Relaxed structures: Im-3m Na(111) on R-3m Bi2Te3(0001)

4 cells of Na(111) on 7 of Bi2Te3(0001), with [01-1] along [41-50]; the film is strained by −1.8% and −1.8% in the plane and +1.6% along its normal. The learned potential PET-MAD placed the film on the substrate, for up to three pairs of terminations. DFT then relaxed up to 6 Å on each side of the interface, with the rest of the substrate held and the rest of the film rigid, and the same atoms of each slab alone.

The strained slab of Im-3m Na(111) alone (Na40), relaxed in r2SCAN+rVV10:
40
Lattice="-2.1966 11.4138 0 -8.7864 -7.6092 0 0 0 24" pbc="T T F"
Na -7.645 -0.593 6.629
Na -3.297 3.208 6.632
Na -8.744 5.131 6.621
Na -4.415 8.915 6.635
Na -9.889 1.954 7.944
Na -8.781 -3.758 7.96
Na -4.382 0.053 8.002
Na -5.477 5.746 7.995
Na -5.487 -3.129 8.886
Na -1.085 0.682 8.875
Na -6.594 2.573 8.882
Na -2.18 6.385 8.876
Na -7.679 -0.596 10.202
Na -3.289 3.213 10.208
Na -8.781 5.111 10.204
Na -4.38 8.917 10.208
Na -8.779 -3.773 11.512
Na -4.385 0.036 11.526
Na -9.877 1.938 11.509
Na -5.482 5.742 11.53
Na -5.482 -3.135 12.569
Na -1.089 0.669 12.569
Na -6.58 2.571 12.569
Na -2.187 6.376 12.569
Na -7.679 -0.597 13.836
Na -3.286 3.207 13.836
Na -8.778 5.11 13.836
Na -4.385 8.914 13.836
Na -8.779 -3.766 15.123
Na -4.386 0.039 15.123
Na -9.877 1.941 15.123
Na -5.484 5.746 15.123
Na -5.486 -3.127 16.125
Na -1.093 0.678 16.125
Na -6.585 2.58 16.125
Na -2.192 6.385 16.125
Na -7.679 -0.586 17.379
Na -3.285 3.219 17.379
Na -8.777 5.121 17.379
Na -4.384 8.926 17.379
